Relaxed structures from a DFT study of (3-aminopropyl)triethoxysilane adsorbed on Ru(0001), with a quarter layer of O in hcp hollows (2×2)

They can include metastable forms and reference structures, such as a clean host or a free molecule. Learned potentials proposed many of the starting structures, and made any amorphous part.

A slab (C9H23NO10Ru112Si), relaxed in vdW-DF2 with the first 56 atoms held:
156
Lattice="14.7878 0 0 -7.3939 12.8066 0 0 0 32.1222" pbc="T T F"
Ru 4.225 0.61 5.181
Ru 11.619 0.61 5.181
Ru -0.529 1.524 5.181
Ru 6.866 1.524 5.181
Ru 2.113 2.439 5.181
Ru 9.506 2.439 5.181
Ru 4.753 3.354 5.181
Ru 12.147 3.354 5.181
Ru 0 4.269 5.181
Ru 7.394 4.269 5.181
Ru 2.64 5.184 5.181
Ru 10.035 5.184 5.181
Ru -2.113 6.098 5.181
Ru 5.282 6.098 5.181
Ru 0.528 7.013 5.181
Ru 7.922 7.013 5.181
Ru -4.225 7.928 5.181
Ru 3.169 7.928 5.181
Ru -1.584 8.843 5.181
Ru 5.81 8.843 5.181
Ru 1.056 9.757 5.181
Ru 8.45 9.757 5.181
Ru -3.697 10.672 5.181
Ru 3.697 10.672 5.181
Ru -1.056 11.587 5.181
Ru 6.337 11.587 5.181
Ru -5.809 12.502 5.181
Ru 1.584 12.502 5.181
Ru 5.809 0.305 7.384
Ru 13.203 0.305 7.384
Ru 1.056 1.22 7.384
Ru 8.45 1.22 7.384
Ru 3.697 2.135 7.384
Ru 11.09 2.135 7.384
Ru -1.056 3.05 7.384
Ru 6.337 3.05 7.384
Ru 1.584 3.963 7.384
Ru 8.979 3.963 7.384
Ru 4.225 4.878 7.384
Ru 11.619 4.878 7.384
Ru -0.528 5.793 7.384
Ru 6.866 5.793 7.384
Ru 2.113 6.708 7.384
Ru 9.506 6.708 7.384
Ru -2.641 7.623 7.384
Ru 4.753 7.623 7.384
Ru 0 8.537 7.384
Ru 7.394 8.537 7.384
Ru -4.753 9.452 7.384
Ru 2.64 9.452 7.384
Ru -2.113 10.367 7.384
Ru 5.282 10.367 7.384
Ru 0.528 11.282 7.384
Ru 7.922 11.282 7.384
Ru -4.225 12.197 7.384
Ru 3.169 12.197 7.384
Ru 4.224 0.607 9.549
Ru 9.505 2.437 9.544
Ru -0.001 4.265 9.544
Ru 5.276 6.096 9.544
Ru -4.226 7.929 9.546
Ru 1.056 9.757 9.544
Ru 6.336 11.585 9.545
Ru 11.639 0.633 9.612
Ru -0.563 1.531 9.615
Ru 6.875 1.488 9.614
Ru 2.134 2.463 9.613
Ru 12.154 3.333 9.626
Ru 4.719 3.359 9.614
Ru 7.409 4.29 9.609
Ru 2.652 5.149 9.612
Ru 10.013 5.182 9.617
Ru -2.096 6.108 9.617
Ru 0.498 7.018 9.606
Ru 7.926 6.98 9.606
Ru 3.191 7.954 9.612
Ru -1.575 8.819 9.615
Ru 5.774 8.85 9.614
Ru 8.47 9.783 9.612
Ru 3.707 10.638 9.612
Ru -3.726 10.679 9.624
Ru -1.044 11.603 9.628
Ru -5.798 12.471 9.609
Ru 1.548 12.508 9.613
Ru 1.054 1.221 11.673
Ru 6.334 3.045 11.674
Ru 2.116 6.706 11.671
Ru 7.387 8.537 11.673
Ru -2.122 10.358 11.714
Ru 3.166 12.194 11.673
Ru 5.917 0.291 11.79
Ru 13.168 0.4 11.787
Ru 8.384 1.142 11.791
Ru 11.192 2.096 11.774
Ru 3.662 2.232 11.79
Ru -1.115 2.962 11.783
Ru 1.694 3.941 11.79
Ru 8.924 4.05 11.767
Ru 4.157 4.801 11.788
Ru 11.617 4.884 11.764
Ru 6.963 5.77 11.781
Ru -0.54 5.888 11.764
Ru 9.416 6.631 11.751
Ru -2.525 7.602 11.753
Ru 4.718 7.721 11.787
Ru -0.056 8.454 11.767
Ru 2.751 9.429 11.788
Ru -4.806 9.566 11.79
Ru 5.211 10.291 11.787
Ru 8.018 11.271 11.773
Ru 0.502 11.381 11.78
Ru -4.301 12.129 11.783
O 4.23 0.606 12.919
O 9.52 2.451 12.929
O 0.001 4.266 12.919
O 5.282 6.1 12.918
O -4.225 7.905 12.865
O 1.06 9.751 12.91
O 6.337 11.585 12.926
N 11.38 4.875 14.105
H 11.121 3.901 14.268
H 10.522 5.405 14.266
H -1.915 7.224 14.333
H 7.758 8.49 14.371
H -0.602 11.227 14.425
O -2.24 10.018 14.713
H -1.431 4.838 14.853
O -4.858 10.053 14.926
H 8.086 10.943 14.909
C -2.382 5.283 15.148
C -2.232 6.809 15.294
H 10.408 7.215 15.268
C -1.093 10.758 15.276
C 7.797 8.854 15.405
H 0.244 9.056 15.357
C 8.586 10.163 15.488
H 6.77 9.021 15.741
Si -3.498 9.447 15.663
C -3.493 7.552 15.812
H -1.467 11.555 15.922
H -1.396 6.982 15.979
H 8.241 8.07 16.023
C -0.118 9.846 16.018
H -2.683 4.847 16.108
H 0.746 10.433 16.345
H 8.653 10.5 16.527
H -3.657 7.305 16.868
H -0.583 9.4 16.901
H -4.036 11.974 16.896
O -3.391 9.999 17.227
C -3.569 11.373 17.683
H -2.577 11.791 17.884
H -5.411 10.981 18.764
C -4.413 11.382 18.955
H -4.518 12.404 19.328
H -3.94 10.776 19.729

A slab (O7Ru112), relaxed in rev-vdW-DF2 with the first 56 atoms held:
119
Lattice="14.3468 0 0 -7.1734 12.4247 0 0 0 31.1643" pbc="T T F"
Ru 4.099 0.592 5.027
Ru 11.272 0.592 5.027
Ru -0.513 1.479 5.027
Ru 6.661 1.479 5.027
Ru 2.05 2.366 5.027
Ru 9.223 2.366 5.027
Ru 4.611 3.254 5.027
Ru 11.785 3.254 5.027
Ru 0 4.142 5.027
Ru 7.174 4.142 5.027
Ru 2.562 5.029 5.027
Ru 9.735 5.029 5.027
Ru -2.05 5.916 5.027
Ru 5.124 5.916 5.027
Ru 0.513 6.804 5.027
Ru 7.686 6.804 5.027
Ru -4.099 7.692 5.027
Ru 3.074 7.692 5.027
Ru -1.537 8.579 5.027
Ru 5.637 8.579 5.027
Ru 1.024 9.466 5.027
Ru 8.198 9.466 5.027
Ru -3.587 10.354 5.027
Ru 3.587 10.354 5.027
Ru -1.024 11.241 5.027
Ru 6.148 11.241 5.027
Ru -5.636 12.129 5.027
Ru 1.537 12.129 5.027
Ru 5.636 0.296 7.164
Ru 12.809 0.296 7.164
Ru 1.024 1.183 7.164
Ru 8.198 1.183 7.164
Ru 3.587 2.071 7.164
Ru 10.76 2.071 7.164
Ru -1.024 2.959 7.164
Ru 6.148 2.959 7.164
Ru 1.537 3.845 7.164
Ru 8.711 3.845 7.164
Ru 4.099 4.733 7.164
Ru 11.272 4.733 7.164
Ru -0.513 5.621 7.164
Ru 6.661 5.621 7.164
Ru 2.05 6.508 7.164
Ru 9.223 6.508 7.164
Ru -2.562 7.396 7.164
Ru 4.611 7.396 7.164
Ru 0 8.283 7.164
Ru 7.174 8.283 7.164
Ru -4.611 9.17 7.164
Ru 2.561 9.17 7.164
Ru -2.05 10.058 7.164
Ru 5.124 10.058 7.164
Ru 0.513 10.946 7.164
Ru 7.686 10.946 7.164
Ru -4.099 11.833 7.164
Ru 3.074 11.833 7.164
Ru 4.099 0.589 9.27
Ru 11.289 0.61 9.324
Ru -0.541 1.483 9.325
Ru 6.669 1.451 9.324
Ru 2.066 2.385 9.324
Ru 9.223 2.364 9.27
Ru 11.793 3.225 9.324
Ru 4.583 3.258 9.325
Ru 0 4.139 9.27
Ru 7.19 4.16 9.324
Ru 2.57 5 9.324
Ru 9.707 5.033 9.325
Ru -2.033 5.935 9.324
Ru 5.123 5.914 9.269
Ru 0.484 6.808 9.325
Ru 7.694 6.775 9.324
Ru -4.1 7.689 9.27
Ru 3.091 7.71 9.324
Ru -1.529 8.55 9.324
Ru 5.608 8.583 9.325
Ru 1.024 9.464 9.27
Ru 8.215 9.485 9.324
Ru 3.595 10.325 9.324
Ru -3.615 10.358 9.325
Ru 6.148 11.239 9.27
Ru -1.008 11.26 9.324
Ru -5.628 12.1 9.324
Ru 1.509 12.133 9.325
Ru 1.023 1.181 11.335
Ru 6.147 2.956 11.335
Ru 11.271 4.731 11.335
Ru 2.048 6.506 11.335
Ru 7.172 8.281 11.335
Ru -2.051 10.056 11.335
Ru 3.072 11.831 11.335
Ru 5.727 0.277 11.432
Ru 12.78 0.378 11.43
Ru 8.14 1.115 11.43
Ru 10.851 2.052 11.432
Ru 3.557 2.153 11.43
Ru -1.083 2.89 11.43
Ru 1.628 3.827 11.432
Ru 8.681 3.928 11.43
Ru 4.041 4.665 11.43
Ru 6.752 5.601 11.432
Ru -0.542 5.702 11.43
Ru 9.165 6.44 11.43
Ru -2.471 7.376 11.432
Ru 4.582 7.477 11.43
Ru -0.058 8.215 11.43
Ru 2.653 9.151 11.432
Ru -4.641 9.252 11.43
Ru 5.066 9.99 11.43
Ru 7.777 10.926 11.432
Ru 0.483 11.027 11.43
Ru -4.157 11.765 11.43
O 4.1 0.589 12.565
O 9.224 2.365 12.565
O 0.001 4.139 12.565
O 5.125 5.914 12.565
O -4.098 7.689 12.565
O 1.025 9.464 12.565
O 6.149 11.239 12.565

A slab (O7Ru112), relaxed in vdW-DF2 with the first 56 atoms held:
119
Lattice="14.7878 0 0 -7.3939 12.8066 0 0 0 32.1222" pbc="T T F"
Ru 4.225 0.61 5.181
Ru 11.619 0.61 5.181
Ru -0.529 1.524 5.181
Ru 6.866 1.524 5.181
Ru 2.113 2.439 5.181
Ru 9.506 2.439 5.181
Ru 4.753 3.354 5.181
Ru 12.147 3.354 5.181
Ru 0 4.269 5.181
Ru 7.394 4.269 5.181
Ru 2.64 5.184 5.181
Ru 10.035 5.184 5.181
Ru -2.113 6.098 5.181
Ru 5.282 6.098 5.181
Ru 0.528 7.013 5.181
Ru 7.922 7.013 5.181
Ru -4.225 7.928 5.181
Ru 3.169 7.928 5.181
Ru -1.584 8.843 5.181
Ru 5.81 8.843 5.181
Ru 1.056 9.757 5.181
Ru 8.45 9.757 5.181
Ru -3.697 10.672 5.181
Ru 3.697 10.672 5.181
Ru -1.056 11.587 5.181
Ru 6.337 11.587 5.181
Ru -5.809 12.502 5.181
Ru 1.584 12.502 5.181
Ru 5.809 0.305 7.384
Ru 13.203 0.305 7.384
Ru 1.056 1.22 7.384
Ru 8.45 1.22 7.384
Ru 3.697 2.135 7.384
Ru 11.09 2.135 7.384
Ru -1.056 3.05 7.384
Ru 6.337 3.05 7.384
Ru 1.584 3.963 7.384
Ru 8.979 3.963 7.384
Ru 4.225 4.878 7.384
Ru 11.619 4.878 7.384
Ru -0.528 5.793 7.384
Ru 6.866 5.793 7.384
Ru 2.113 6.708 7.384
Ru 9.506 6.708 7.384
Ru -2.641 7.623 7.384
Ru 4.753 7.623 7.384
Ru 0 8.537 7.384
Ru 7.394 8.537 7.384
Ru -4.753 9.452 7.384
Ru 2.64 9.452 7.384
Ru -2.113 10.367 7.384
Ru 5.282 10.367 7.384
Ru 0.528 11.282 7.384
Ru 7.922 11.282 7.384
Ru -4.225 12.197 7.384
Ru 3.169 12.197 7.384
Ru 4.224 0.608 9.546
Ru 9.505 2.437 9.546
Ru -0.001 4.266 9.546
Ru 5.28 6.096 9.545
Ru -4.226 7.926 9.546
Ru 1.055 9.755 9.546
Ru 6.337 11.585 9.546
Ru 11.64 0.634 9.612
Ru -0.562 1.53 9.613
Ru 6.876 1.49 9.612
Ru 2.134 2.463 9.612
Ru 12.157 3.319 9.612
Ru 4.719 3.359 9.613
Ru 7.415 4.293 9.612
Ru 2.651 5.149 9.612
Ru 10 5.189 9.613
Ru -2.091 6.122 9.612
Ru 0.494 7.018 9.613
Ru 7.932 6.978 9.612
Ru 3.19 7.952 9.612
Ru -1.575 8.808 9.612
Ru 5.775 8.848 9.613
Ru 8.472 9.781 9.612
Ru 3.707 10.637 9.612
Ru -3.731 10.677 9.613
Ru -1.035 11.611 9.612
Ru -5.8 12.467 9.612
Ru 1.55 12.507 9.613
Ru 1.055 1.217 11.672
Ru 6.337 3.046 11.672
Ru 11.618 4.876 11.672
Ru 2.112 6.705 11.672
Ru 7.393 8.535 11.672
Ru -2.114 10.365 11.672
Ru 3.168 12.194 11.672
Ru 5.916 0.283 11.785
Ru 13.169 0.402 11.782
Ru 8.383 1.14 11.781
Ru 11.197 2.112 11.785
Ru 3.663 2.231 11.782
Ru -1.124 2.969 11.781
Ru 1.691 3.942 11.785
Ru 8.944 4.061 11.782
Ru 4.158 4.799 11.781
Ru 6.972 5.771 11.784
Ru -0.562 5.89 11.782
Ru 9.439 6.628 11.781
Ru -2.534 7.601 11.784
Ru 4.719 7.72 11.782
Ru -0.067 8.458 11.781
Ru 2.747 9.43 11.785
Ru -4.787 9.549 11.782
Ru 5.214 10.287 11.781
Ru 8.029 11.26 11.784
Ru 0.494 11.379 11.782
Ru -4.293 12.117 11.781
O 4.225 0.608 12.904
O 9.507 2.437 12.904
O 0 4.267 12.904
O 5.282 6.096 12.904
O -4.225 7.926 12.904
O 1.057 9.755 12.904
O 6.338 11.585 12.904
